Relaxed structures from a DFT study of gaseous CH2FCH=CH2; name: 3-fluoropropene

They can include metastable forms and fragments. An ion may have rearranged or come apart. Learned potentials proposed many of the starting structures.

The neutral form of the molecule with SMILES C=CCF (3 C, 1 F and 5 H atoms, singlet), relaxed in ωB97X-D3(BJ):
9
pbc="F F F"
C 1.041 -0.906 -0.073
C 0.359 0.173 -0.421
C -0.92 0.617 0.216
F -1.314 -0.242 1.231
H 1.963 -1.172 -0.579
H 0.698 -1.554 0.725
H 0.711 0.818 -1.224
H -1.729 0.651 -0.524
H -0.808 1.616 0.651

The cation of the molecule with SMILES C=CCF (3 C, 1 F and 5 H atoms, charge +1, doublet), relaxed in ωB97X-D3(BJ):
9
pbc="F F F"
C 1.053 -0.942 -0.053
C 0.323 0.207 -0.419
C -0.92 0.598 0.227
F -1.306 -0.248 1.211
H 1.976 -1.195 -0.566
H 0.694 -1.582 0.749
H 0.689 0.848 -1.22
H -1.707 0.685 -0.549
H -0.802 1.629 0.618

The anion of the molecule with SMILES C=CCF (3 C, 1 F and 5 H atoms, charge -1, doublet), relaxed in ωB97X-D3(BJ):
9
pbc="F F F"
C 0.796 -0.888 -0.257
C 0.474 0.43 -0.537
C -0.616 1.046 0.054
F -1.482 -1.325 1.673
H 1.656 -1.362 -0.724
H 0.154 -1.426 0.449
H 1.094 0.994 -1.238
H -1.215 0.45 0.754
H -0.861 2.08 -0.175

The neutral form of the molecule with SMILES C=C[CH]F (3 C, 1 F and 4 H atoms, doublet), relaxed in ωB97X-D3(BJ):
8
pbc="F F F"
C 1.216 0.237 -0.081
C 0.061 -0.426 0.275
C -1.214 -0.028 -0.051
F -1.418 1.085 -0.773
H 2.185 -0.142 0.216
H 1.18 1.148 -0.664
H 0.122 -1.339 0.859
H -2.132 -0.535 0.218

The cation of the molecule with SMILES C=C[CH]F (3 C, 1 F and 4 H atoms, charge +1, singlet), relaxed in ωB97X-D3(BJ):
8
pbc="F F F"
C -1.106 -0.436 0.203
C 0.109 0.077 0.536
C 0.963 0.357 -0.524
F 2.118 0.843 -0.326
H -1.842 -0.685 0.962
H -1.383 -0.614 -0.833
H 0.423 0.27 1.556
H 0.719 0.188 -1.575

The anion of the molecule with SMILES C=C[CH]F (3 C, 1 F and 4 H atoms, charge -1, singlet), relaxed in ωB97X-D3(BJ):
8
pbc="F F F"
C 1.256 0.215 -0.101
C 0.046 -0.357 0.271
C -1.261 0.027 0.074
F -1.516 1.109 -0.799
H 2.192 -0.216 0.24
H 1.295 1.138 -0.67
H 0.1 -1.275 0.864
H -2.113 -0.64 0.12

The neutral form of the molecule with SMILES [CH]=CCF (3 C, 1 F and 4 H atoms, doublet), relaxed in ωB97X-D3(BJ):
8
pbc="F F F"
C 1.509 0.416 0.11
C 0.424 -0.304 0.192
C -0.946 0.191 -0.171
F -1.531 -0.684 -1.084
H 2.565 0.313 0.316
H 0.474 -1.334 0.556
H -1.595 0.22 0.71
H -0.899 1.182 -0.627

The cation of the molecule with SMILES [CH]=CCF (3 C, 1 F and 4 H atoms, charge +1, singlet), relaxed in ωB97X-D3(BJ):
8
pbc="F F F"
C 1.461 -0.383 0.091
C 0.239 -0.061 0.004
C -1.138 0.3 -0.064
F -1.629 0.368 -1.317
H 2.24 0.386 0.076
H 1.754 -1.434 0.177
H -1.685 -0.439 0.556
H -1.243 1.263 0.476

The anion of the molecule with SMILES [CH]=CCF (3 C, 1 F and 4 H atoms, charge -1, singlet), relaxed in ωB97X-D3(BJ):
8
pbc="F F F"
C 0.862 -0.705 -1.191
C 0.55 -0.107 -0.02
C -0.858 0.224 0.329
F -1.073 1.637 0.521
H 1.958 -0.894 -1.214
H 1.269 0.146 0.779
H -1.517 -0.086 -0.485
H -1.191 -0.215 1.282

The neutral form of the molecule with SMILES C=[C]CF (3 C, 1 F and 4 H atoms, doublet), relaxed in ωB97X-D3(BJ):
8
pbc="F F F"
C 1.06 -0.745 -0.689
C 0.426 -0.253 0.336
C -0.762 0.548 0.664
F -1.454 0.907 -0.499
H 1.968 -1.332 -0.582
H 0.692 -0.578 -1.703
H -1.452 -0.018 1.296
H -0.479 1.471 1.177

The anion of the molecule with SMILES C=[C]CF (3 C, 1 F and 4 H atoms, charge -1, singlet), relaxed in ωB97X-D3(BJ):
8
pbc="F F F"
C 1.401 -0.699 0.681
C 0.225 -0.344 0.209
C -0.924 0.029 -0.263
F -1.616 2.327 -1.442
H 1.684 -0.484 1.708
H 2.133 -1.199 0.053
H -1.75 -0.68 -0.181
H -1.153 1.051 -0.766
